Relaxed surfaces of Pt2RbFr3Sb3Bi (Pm)

Miller indices refer to the conventional cell with roughly a = 7.7 Å, b = 6.9 Å, c = 8.2 Å, beta = 116.5°. A slab's termination, or an adsorbate's site, needn't be the most stable one. Unless it was free, the lattice is the bulk crystal's, which may come from another functional.

A (100) slab (2 Bi, 6 Fr, 4 Pt, 2 Rb and 6 Sb atoms), relaxed in r2SCAN+rVV10 with the first 6 atoms held:
20
Lattice="6.9209 0 0 0 8.2808 0 0 0 28.8888" pbc="T T F"
Rb 0 5.66 12.344
Sb 3.46 7.464 13.049
Fr 3.46 3.034 13.711
Fr 0 0.168 15.178
Bi 0 4.011 15.961
Fr 3.46 6.005 16.569
Fr 0 5.101 8.666
Bi 0 0.602 9.144
Fr 3.46 2.35 9.368
Sb 3.46 6.45 10.394
Pt 1.735 0.044 11.266
Pt 5.186 0.044 11.266
Sb 0 1.976 11.695
Sb 3.46 1.444 17.171
Pt 1.784 3.344 18.012
Pt 5.136 3.344 18.012
Sb 0 5.175 18.643
Rb 0 0.936 19.331
Sb 3.46 2.341 19.815
Fr 3.46 6.071 20.445

A (100) slab (2 Bi, 6 Fr, 4 Pt, 2 Rb and 6 Sb atoms), relaxed in r2SCAN+rVV10 with the first 8 atoms held:
20
Lattice="6.9209 0 0 0 8.2808 0 0 0 29.5735" pbc="T T F"
Sb 3.46 7.464 12.266
Fr 3.46 3.034 12.928
Fr 0 0.168 14.395
Bi 0 4.011 15.178
Fr 3.46 6.005 15.786
Sb 3.46 1.528 16.511
Pt 1.738 3.433 17.285
Pt 5.183 3.433 17.285
Fr 3.46 2.913 8.489
Bi 0 0.805 8.661
Sb 3.46 7.01 9.463
Pt 1.842 0.498 10.67
Pt 5.079 0.498 10.67
Rb 0 5.91 10.797
Sb 0 2.267 11.229
Sb 0 5.387 17.747
Rb 0 0.776 18.104
Sb 3.46 2.568 19.142
Fr 3.46 6.504 19.636
Fr 0 3.415 20.931

A (10-1) slab (2 Bi, 6 Fr, 4 Pt, 2 Rb and 6 Sb atoms), relaxed in r2SCAN+rVV10 with the first 7 atoms held:
20
Lattice="6.9209 0 0 0 8.3745 0 0 0 28.7163" pbc="T T F"
Sb 3.46 6.439 11.579
Fr 3.46 2.724 12.428
Sb 0 0.751 13.038
Fr 0 5.273 13.615
Fr 3.46 8.128 15.102
Sb 3.46 4.335 15.948
Rb 0 2.389 16.452
Fr 3.46 3.25 8.595
Sb 3.46 7.866 9.173
Rb 0 6.341 9.421
Bi 0 2.012 10.382
Pt 1.762 0.019 11.218
Pt 5.159 0.019 11.218
Bi 0 7.009 17.156
Pt 1.713 4.932 17.88
Pt 5.208 4.932 17.88
Sb 3.46 3.045 18.46
Fr 3.46 7.351 19.602
Sb 0 5.712 19.736
Fr 0 1.973 20.184

A (001) slab (2 Bi, 6 Fr, 4 Pt, 2 Rb and 6 Sb atoms), relaxed in r2SCAN+rVV10 with the first 8 atoms held:
20
Lattice="6.9209 0 0 0 7.6422 0 0 0 29.9079" pbc="T T F"
Sb 3.46 6.082 12.676
Sb 3.46 1.237 12.864
Fr 0 3.581 12.941
Rb 0 7.439 14.159
Fr 3.46 3.726 15.749
Fr 3.46 7.48 17.12
Sb 0 5.19 17.206
Bi 0 2.287 17.257
Fr 3.46 7.396 8.267
Sb 0 1.273 9.786
Bi 0 6.016 9.845
Fr 3.46 3.526 9.87
Pt 1.761 7.636 11.282
Pt 5.16 7.636 11.282
Pt 1.746 3.927 18.734
Pt 5.175 3.927 18.734
Sb 3.46 2.367 20.112
Fr 0 7.449 20.217
Sb 3.46 5.17 20.315
Rb 0 3.614 21.455

A (20-1) slab (3 Bi, 9 Fr, 6 Pt, 3 Rb and 9 Sb atoms), relaxed in r2SCAN+rVV10 with the first 10 atoms held:
30
Lattice="6.9209 0 0 0 14.7987 0 0 0 27.2445" pbc="T T F"
Sb 3.46 6.021 12.208
Bi 0 8.839 12.171
Fr 3.46 1.558 13.544
Rb 0 4.519 13.544
Fr 0 13.137 13.524
Fr 3.46 10.328 13.631
Pt 1.738 7.354 13.774
Pt 5.183 7.354 13.774
Sb 3.46 5.794 15.002
Sb 0 8.85 15.074
Bi 0 1.284 8.397
Sb 3.46 13.597 8.482
Fr 3.46 2.879 9.233
Rb 0 12.305 9.235
Fr 3.46 9.414 9.897
Fr 0 5.464 9.985
Pt 1.777 0.068 10.152
Pt 5.144 0.068 10.152
Sb 0 1.627 11.311
Sb 3.46 13.194 11.29
Bi 0 1.619 15.726
Sb 3.46 13.213 15.85
Pt 1.794 0.049 17.129
Pt 5.127 0.049 17.129
Fr 0 5.466 17.134
Fr 3.46 9.243 17.244
Rb 0 12.223 17.753
Fr 3.46 2.836 18.104
Sb 0 1.276 18.622
Sb 3.46 13.471 18.669

A (101) slab (3 Bi, 9 Fr, 6 Pt, 3 Rb and 9 Sb atoms), relaxed in r2SCAN+rVV10 with the first 13 atoms held:
30
Lattice="6.9209 0 0 0 13.5579 0 0 0 30.9493" pbc="T T F"
Sb 3.46 0.198 12.915
Bi 0 5.835 12.999
Rb 0 11.843 13.214
Fr 0 2.121 14.259
Sb 0 8.295 14.54
Pt 1.738 6.397 15.111
Pt 5.183 6.397 15.111
Sb 3.46 4.361 15.401
Fr 3.46 10.262 15.718
Fr 3.46 0.71 16.691
Sb 3.46 6.602 17.085
Bi 0 12.239 17.17
Rb 0 4.689 17.385
Fr 3.46 0.462 7.832
Bi 0 12.572 9.242
Sb 0 1.88 10.181
Pt 1.819 0.166 10.908
Pt 5.102 0.166 10.908
Sb 3.46 11.576 11.119
Fr 3.46 3.685 11.341
Fr 3.46 7.821 12.258
Fr 0 8.455 18.218
Sb 0 1.219 18.63
Pt 1.718 12.871 19.303
Pt 5.203 12.871 19.303
Sb 3.46 10.858 19.63
Fr 3.46 3.218 19.656
Rb 0 10.875 21.253
Sb 3.46 13.134 21.285
Fr 0 1.153 22.352

A (301) slab (6 Bi, 18 Fr, 12 Pt, 6 Rb and 18 Sb atoms), relaxed in r2SCAN+rVV10 with the first 30 atoms held:
60
Lattice="6.9209 0 0 0 29.0873 0 0 0 32.3922" pbc="T T F"
Sb 3.46 10.952 14.116
Bi 0 5.003 14.182
Rb 0 18.746 14.166
Fr 3.46 24.563 14.168
Fr 0 1.084 14.323
Fr 3.46 7.085 14.305
Pt 1.738 12.986 14.422
Pt 5.183 12.986 14.422
Sb 0 14.968 14.42
Sb 3.46 20.665 14.428
Sb 3.46 2.903 16.06
Rb 0 10.697 16.11
Fr 3.46 16.514 16.111
Bi 0 26.041 16.125
Fr 3.46 28.123 16.249
Fr 0 22.122 16.267
Pt 1.738 4.937 16.365
Pt 5.183 4.937 16.365
Sb 0 6.918 16.363
Sb 3.46 12.616 16.372
Sb 3.46 23.941 18.004
Rb 0 2.648 18.054
Fr 3.46 8.465 18.055
Bi 0 17.992 18.069
Fr 0 14.073 18.211
Fr 3.46 20.073 18.192
Sb 3.46 4.567 18.316
Pt 1.738 25.975 18.309
Pt 5.183 25.975 18.309
Sb 0 27.956 18.307
Fr 3.46 1.534 7.84
Bi 0 28.895 8.72
Fr 3.46 23.082 9.869
Sb 3.46 27.26 10.172
Sb 0 2.134 10.56
Bi 0 20.805 10.586
Pt 1.839 0.275 10.704
Pt 5.082 0.275 10.704
Rb 0 26.723 11.826
Fr 3.46 14.923 11.924
Sb 3.46 19.204 12.004
Fr 3.46 3.454 12.057
Bi 0 12.768 12.382
Pt 1.843 21.302 12.508
Pt 5.078 21.302 12.508
Sb 0 23.139 12.492
Sb 3.46 28.647 12.641
Fr 3.46 0.457 19.848
Rb 0 23.629 19.754
Fr 0 5.894 19.939
Sb 3.46 15.974 20.08
Sb 0 20.018 20.184
Pt 1.717 17.994 20.296
Pt 5.204 17.994 20.296
Sb 3.46 25.593 20.307
Rb 0 15.612 21.74
Fr 3.46 21.633 21.773
Fr 0 26.835 21.899
Sb 3.46 17.724 22.287
Fr 0 19.013 23.756
